Relaxed structures from a DFT study of CH2C(C)CC(CH)CH2 adsorbed on Ru(10-15)

They can include metastable forms and reference structures, such as a clean host or a free molecule. Learned potentials proposed many of the starting structures, and made any amorphous part.

A slab (C7H5Ru80), relaxed in rev-vdW-DF2 with the first 40 atoms held:
92
Lattice="12.5651 0 0 -1.1695 10.7792 0 0 0 22.5" pbc="T T F"
Ru 6.883 0.747 6
Ru 6.591 3.442 6
Ru 6.299 6.136 6
Ru 6.006 8.831 6
Ru 0.308 0.034 6.134
Ru 0.016 2.728 6.134
Ru -0.276 5.423 6.134
Ru -0.569 8.118 6.134
Ru 4.544 1.856 6.804
Ru 4.252 4.551 6.804
Ru 3.96 7.246 6.804
Ru 3.667 9.941 6.804
Ru 10.535 1.143 6.937
Ru 10.242 3.838 6.937
Ru 9.95 6.533 6.937
Ru 9.657 9.227 6.937
Ru 2.498 0.271 7.607
Ru 2.205 2.966 7.607
Ru 1.913 5.661 7.607
Ru 1.621 8.355 7.607
Ru 8.196 2.252 7.741
Ru 7.903 4.947 7.741
Ru 7.611 7.642 7.741
Ru 7.318 10.337 7.741
Ru 0.159 1.381 8.411
Ru -0.134 4.075 8.411
Ru -0.426 6.77 8.411
Ru -0.718 9.465 8.411
Ru 6.149 0.667 8.544
Ru 5.857 3.362 8.544
Ru 5.564 6.057 8.544
Ru 5.272 8.752 8.544
Ru 10.385 2.49 9.214
Ru 10.092 5.185 9.214
Ru 9.8 7.88 9.214
Ru 9.508 10.574 9.214
Ru 3.81 1.777 9.348
Ru 3.518 4.471 9.348
Ru 3.225 7.166 9.348
Ru 2.933 9.861 9.348
Ru 8.325 0.906 10
Ru 8.07 3.591 10.049
Ru 7.765 6.284 10.018
Ru 7.466 8.983 10.013
Ru 1.767 0.191 10.11
Ru 1.467 2.884 10.121
Ru 1.185 5.591 10.112
Ru 0.884 8.28 10.115
Ru 5.991 2.018 10.802
Ru 5.703 4.71 10.8
Ru 5.409 7.398 10.804
Ru 5.12 10.09 10.797
Ru 12.006 1.303 10.942
Ru 11.679 4.01 10.941
Ru 11.394 6.694 10.945
Ru 11.088 9.408 10.96
Ru 3.924 0.421 11.633
Ru 3.63 3.128 11.625
Ru 3.35 5.818 11.642
Ru 3.043 8.501 11.625
Ru 9.043 7.808 11.725
Ru 8.776 10.398 11.73
Ru 9.626 2.422 11.825
Ru 9.302 5.119 11.819
Ru 1.642 1.501 12.342
Ru 1.324 4.261 12.345
Ru 1.02 6.959 12.332
Ru 0.684 9.632 12.349
Ru 6.938 6.23 12.477
Ru 6.653 8.86 12.48
Ru 7.421 0.778 12.578
Ru 7.224 3.51 12.557
Ru 12.038 2.725 13.075
Ru 11.605 5.371 13.078
Ru 11.336 8.05 13.101
C 9.28 0.761 13.193
Ru 5.237 1.91 13.247
Ru 4.965 4.65 13.239
Ru 4.704 7.321 13.238
Ru 4.388 9.995 13.232
Ru 11.059 10.77 13.175
C 9.743 5.058 13.898
C 10.273 2.651 13.989
C 10.17 1.207 14.229
C 9.291 3.694 14.18
H 9.265 5.83 14.521
C 7.943 3.47 14.661
C 11.007 0.343 14.996
H 7.749 2.506 15.143
H 7.497 4.321 15.188
H 9.428 10.126 15.201
H 11.606 0.789 15.795

A slab (C7H5Ru80), relaxed in rev-vdW-DF2 with the first 40 atoms held:
92
Lattice="12.5651 0 0 -1.1695 10.7792 0 0 0 22.5" pbc="T T F"
Ru 6.883 0.747 6
Ru 6.591 3.442 6
Ru 6.299 6.136 6
Ru 6.006 8.831 6
Ru 0.308 0.034 6.134
Ru 0.016 2.728 6.134
Ru -0.276 5.423 6.134
Ru -0.569 8.118 6.134
Ru 4.544 1.856 6.804
Ru 4.252 4.551 6.804
Ru 3.96 7.246 6.804
Ru 3.667 9.941 6.804
Ru 10.535 1.143 6.937
Ru 10.242 3.838 6.937
Ru 9.95 6.533 6.937
Ru 9.657 9.227 6.937
Ru 2.498 0.271 7.607
Ru 2.205 2.966 7.607
Ru 1.913 5.661 7.607
Ru 1.621 8.355 7.607
Ru 8.196 2.252 7.741
Ru 7.903 4.947 7.741
Ru 7.611 7.642 7.741
Ru 7.318 10.337 7.741
Ru 0.159 1.381 8.411
Ru -0.134 4.075 8.411
Ru -0.426 6.77 8.411
Ru -0.718 9.465 8.411
Ru 6.149 0.667 8.544
Ru 5.857 3.362 8.544
Ru 5.564 6.057 8.544
Ru 5.272 8.752 8.544
Ru 10.385 2.49 9.214
Ru 10.092 5.185 9.214
Ru 9.8 7.88 9.214
Ru 9.508 10.574 9.214
Ru 3.81 1.777 9.348
Ru 3.518 4.471 9.348
Ru 3.225 7.166 9.348
Ru 2.933 9.861 9.348
Ru 8.358 0.902 10.021
Ru 8.044 3.591 10
Ru 7.761 6.293 10.022
Ru 7.463 8.975 10.015
Ru 1.765 0.189 10.109
Ru 1.475 2.88 10.105
Ru 1.19 5.575 10.117
Ru 0.892 8.27 10.117
Ru 6.002 2.025 10.805
Ru 5.712 4.709 10.802
Ru 5.401 7.393 10.768
Ru 5.115 10.111 10.793
Ru 11.693 4.013 10.946
Ru 11.416 6.706 10.93
Ru 11.107 9.41 10.943
Ru 11.963 1.298 10.967
Ru 3.925 0.437 11.626
Ru 3.645 3.12 11.638
Ru 3.343 5.824 11.639
Ru 3.048 8.51 11.634
Ru 9.639 2.434 11.721
Ru 9.348 5.056 11.774
Ru 8.729 10.492 11.807
Ru 9.066 7.785 11.858
Ru 1.579 1.55 12.334
Ru 1.354 4.196 12.32
Ru 1.041 6.896 12.338
Ru 0.744 9.626 12.337
Ru 7.54 0.85 12.506
Ru 7.239 3.513 12.477
Ru 6.919 6.248 12.528
Ru 6.597 8.977 12.515
Ru 11.925 2.697 13.093
Ru 11.619 5.351 13.113
Ru 11.358 8.092 13.098
Ru 11.126 10.774 13.133
Ru 5.29 1.955 13.23
Ru 4.981 4.621 13.235
Ru 4.673 7.364 13.233
Ru 4.348 10.031 13.234
C 9.85 6.243 13.357
C 7.698 10.187 13.747
C 9.491 8.449 13.886
C 8.92 7.132 14.046
C 9.016 9.806 14.188
H 8.473 0.298 14.331
C 7.654 6.643 14.57
C 9.918 10.697 14.899
H 7.727 5.658 15.048
H 10.653 0.87 15.229
H 7.081 7.365 15.163
H 10.582 10.23 15.639

A slab (C7H5Ru80), relaxed in rev-vdW-DF2 with the first 40 atoms held:
92
Lattice="12.5651 0 0 -1.1695 10.7792 0 0 0 22.5" pbc="T T F"
Ru 6.883 0.747 6
Ru 6.591 3.442 6
Ru 6.299 6.136 6
Ru 6.006 8.831 6
Ru 0.308 0.034 6.134
Ru 0.016 2.728 6.134
Ru -0.276 5.423 6.134
Ru -0.569 8.118 6.134
Ru 4.544 1.856 6.804
Ru 4.252 4.551 6.804
Ru 3.96 7.246 6.804
Ru 3.667 9.941 6.804
Ru 10.535 1.143 6.937
Ru 10.242 3.838 6.937
Ru 9.95 6.533 6.937
Ru 9.657 9.227 6.937
Ru 2.498 0.271 7.607
Ru 2.205 2.966 7.607
Ru 1.913 5.661 7.607
Ru 1.621 8.355 7.607
Ru 8.196 2.252 7.741
Ru 7.903 4.947 7.741
Ru 7.611 7.642 7.741
Ru 7.318 10.337 7.741
Ru 0.159 1.381 8.411
Ru -0.134 4.075 8.411
Ru -0.426 6.77 8.411
Ru -0.718 9.465 8.411
Ru 6.149 0.667 8.544
Ru 5.857 3.362 8.544
Ru 5.564 6.057 8.544
Ru 5.272 8.752 8.544
Ru 10.385 2.49 9.214
Ru 10.092 5.185 9.214
Ru 9.8 7.88 9.214
Ru 9.508 10.574 9.214
Ru 3.81 1.777 9.348
Ru 3.518 4.471 9.348
Ru 3.225 7.166 9.348
Ru 2.933 9.861 9.348
Ru 8.35 0.913 10.012
Ru 8.059 3.614 10.022
Ru 7.752 6.304 10.015
Ru 7.456 8.993 9.995
Ru 1.768 0.204 10.104
Ru 1.464 2.889 10.119
Ru 1.181 5.587 10.125
Ru 0.892 8.277 10.119
Ru 5.996 2.005 10.794
Ru 5.706 4.696 10.809
Ru 5.414 7.399 10.801
Ru 5.119 10.091 10.8
Ru 11.972 1.279 10.948
Ru 11.688 3.986 10.948
Ru 11.412 6.67 10.935
Ru 11.115 9.377 10.938
Ru 3.922 0.431 11.635
Ru 3.62 3.121 11.64
Ru 3.338 5.812 11.638
Ru 3.045 8.498 11.64
Ru 9.06 7.848 11.746
Ru 8.745 10.462 11.715
Ru 9.602 2.368 11.813
Ru 9.314 5.124 11.834
Ru 1.578 1.518 12.341
Ru 1.317 4.245 12.346
Ru 1.016 6.944 12.344
Ru 0.774 9.674 12.315
Ru 7.522 0.759 12.467
Ru 7.212 3.441 12.532
Ru 6.919 6.208 12.531
Ru 6.647 8.914 12.47
Ru 11.924 2.641 13.072
Ru 11.552 5.287 13.126
Ru 11.346 8.081 13.106
Ru 11.071 10.696 13.092
Ru 5.253 1.897 13.233
Ru 4.933 4.623 13.246
Ru 4.673 7.34 13.236
Ru 4.409 10.005 13.223
C 9.85 6.822 13.346
C 10.098 2.204 13.902
C 9.688 4.64 13.886
C 9.185 3.297 14.146
C 8.988 5.894 14.057
H 9.874 1.261 14.426
C 7.83 3.083 14.629
C 7.71 6.32 14.583
H 7.7 7.375 14.879
H 7.642 2.071 15.011
H 7.408 3.85 15.28
H 7.199 5.681 15.305

A slab (C7H5Ru80), relaxed in rev-vdW-DF2 with the first 40 atoms held:
92
Lattice="12.5651 0 0 -1.1695 10.7792 0 0 0 22.5" pbc="T T F"
Ru 6.883 0.747 6
Ru 6.591 3.442 6
Ru 6.299 6.136 6
Ru 6.006 8.831 6
Ru 0.308 0.034 6.134
Ru 0.016 2.728 6.134
Ru -0.276 5.423 6.134
Ru -0.569 8.118 6.134
Ru 4.544 1.856 6.804
Ru 4.252 4.551 6.804
Ru 3.96 7.246 6.804
Ru 3.667 9.941 6.804
Ru 10.535 1.143 6.937
Ru 10.242 3.838 6.937
Ru 9.95 6.533 6.937
Ru 9.657 9.227 6.937
Ru 2.498 0.271 7.607
Ru 2.205 2.966 7.607
Ru 1.913 5.661 7.607
Ru 1.621 8.355 7.607
Ru 8.196 2.252 7.741
Ru 7.903 4.947 7.741
Ru 7.611 7.642 7.741
Ru 7.318 10.337 7.741
Ru 0.159 1.381 8.411
Ru -0.134 4.075 8.411
Ru -0.426 6.77 8.411
Ru -0.718 9.465 8.411
Ru 6.149 0.667 8.544
Ru 5.857 3.362 8.544
Ru 5.564 6.057 8.544
Ru 5.272 8.752 8.544
Ru 10.385 2.49 9.214
Ru 10.092 5.185 9.214
Ru 9.8 7.88 9.214
Ru 9.508 10.574 9.214
Ru 3.81 1.777 9.348
Ru 3.518 4.471 9.348
Ru 3.225 7.166 9.348
Ru 2.933 9.861 9.348
Ru 8.333 0.91 10.001
Ru 8.062 3.612 10.027
Ru 7.752 6.281 10.026
Ru 7.462 8.988 10.001
Ru 1.766 0.185 10.124
Ru 1.481 2.886 10.11
Ru 1.178 5.575 10.12
Ru 0.888 8.274 10.123
Ru 5.999 2.02 10.806
Ru 5.697 4.704 10.788
Ru 5.421 7.393 10.816
Ru 5.113 10.115 10.791
Ru 11.979 1.291 10.943
Ru 11.684 3.966 10.945
Ru 11.112 9.364 10.919
Ru 11.404 6.706 10.954
Ru 3.918 0.42 11.648
Ru 3.639 3.132 11.649
Ru 3.343 5.816 11.645
Ru 3.042 8.524 11.634
Ru 9.629 2.377 11.729
Ru 8.768 10.525 11.73
Ru 9.318 5.056 11.816
Ru 9.066 7.805 11.761
Ru 1.619 1.556 12.319
Ru 1.305 4.194 12.338
Ru 1.049 6.94 12.342
Ru 0.675 9.589 12.358
Ru 7.525 0.866 12.469
Ru 7.246 3.511 12.482
Ru 6.619 8.948 12.536
Ru 6.965 6.258 12.599
Ru 11.661 5.324 13.046
Ru 11.933 2.604 13.093
Ru 10.966 10.734 13.116
Ru 5.296 1.952 13.234
Ru 5.024 4.658 13.233
Ru 4.652 7.32 13.245
Ru 11.274 8.023 13.193
Ru 4.382 10.06 13.234
C 9.453 9.313 13.33
C 8.403 7.203 13.79
C 9.801 5.161 13.877
C 8.313 8.668 14.023
C 9.582 6.546 14.321
H 9.563 4.352 14.583
C 7.216 9.304 14.66
H 7.317 10.361 14.919
C 10.518 7.239 15.157
H 6.603 8.702 15.337
H 11.274 6.636 15.67
H 10.182 8.121 15.71

A slab (C7H5Ru80), relaxed in rev-vdW-DF2 with the first 40 atoms held:
92
Lattice="12.5651 0 0 -1.1695 10.7792 0 0 0 22.5" pbc="T T F"
Ru 6.883 0.747 6
Ru 6.591 3.442 6
Ru 6.299 6.136 6
Ru 6.006 8.831 6
Ru 0.308 0.034 6.134
Ru 0.016 2.728 6.134
Ru -0.276 5.423 6.134
Ru -0.569 8.118 6.134
Ru 4.544 1.856 6.804
Ru 4.252 4.551 6.804
Ru 3.96 7.246 6.804
Ru 3.667 9.941 6.804
Ru 10.535 1.143 6.937
Ru 10.242 3.838 6.937
Ru 9.95 6.533 6.937
Ru 9.657 9.227 6.937
Ru 2.498 0.271 7.607
Ru 2.205 2.966 7.607
Ru 1.913 5.661 7.607
Ru 1.621 8.355 7.607
Ru 8.196 2.252 7.741
Ru 7.903 4.947 7.741
Ru 7.611 7.642 7.741
Ru 7.318 10.337 7.741
Ru 0.159 1.381 8.411
Ru -0.134 4.075 8.411
Ru -0.426 6.77 8.411
Ru -0.718 9.465 8.411
Ru 6.149 0.667 8.544
Ru 5.857 3.362 8.544
Ru 5.564 6.057 8.544
Ru 5.272 8.752 8.544
Ru 10.385 2.49 9.214
Ru 10.092 5.185 9.214
Ru 9.8 7.88 9.214
Ru 9.508 10.574 9.214
Ru 3.81 1.777 9.348
Ru 3.518 4.471 9.348
Ru 3.225 7.166 9.348
Ru 2.933 9.861 9.348
Ru 8.322 0.912 9.998
Ru 8.059 3.615 10.029
Ru 7.763 6.293 10.022
Ru 7.471 8.988 10.035
Ru 1.766 0.191 10.11
Ru 1.467 2.89 10.119
Ru 1.189 5.587 10.12
Ru 0.885 8.275 10.113
Ru 5.971 2.044 10.766
Ru 5.713 4.716 10.809
Ru 5.418 7.41 10.798
Ru 5.122 10.083 10.804
Ru 11.991 1.27 10.938
Ru 11.686 3.984 10.945
Ru 11.396 6.659 10.956
Ru 11.09 9.387 10.96
Ru 3.914 0.428 11.631
Ru 3.623 3.126 11.635
Ru 3.053 8.495 11.616
Ru 3.352 5.821 11.659
Ru 9.063 7.777 11.742
Ru 9.612 2.396 11.754
Ru 9.308 5.11 11.827
Ru 8.779 10.467 11.754
Ru 1.614 1.523 12.341
Ru 1.317 4.258 12.343
Ru 1.028 6.954 12.331
Ru 0.704 9.613 12.339
Ru 7.408 0.781 12.53
Ru 7.238 3.472 12.538
Ru 6.949 6.255 12.479
Ru 6.745 8.967 12.604
Ru 11.963 2.63 13.067
Ru 11.573 5.292 13.104
Ru 11.338 8.017 13.099
Ru 11.098 10.726 13.144
Ru 5.241 1.907 13.236
Ru 4.98 4.664 13.239
Ru 4.734 7.339 13.236
Ru 4.342 9.998 13.233
C 7.708 10.701 13.508
C 10.129 2.1 13.81
C 9.775 4.617 13.863
C 9.972 0.631 14.121
C 9.258 3.238 14.085
C 7.912 3.134 14.623
H 9.338 5.337 14.58
C 9.837 10.747 14.888
H 7.64 2.172 15.073
H 7.573 3.998 15.205
H 9.595 9.733 15.225
H 11.538 0.583 15.624
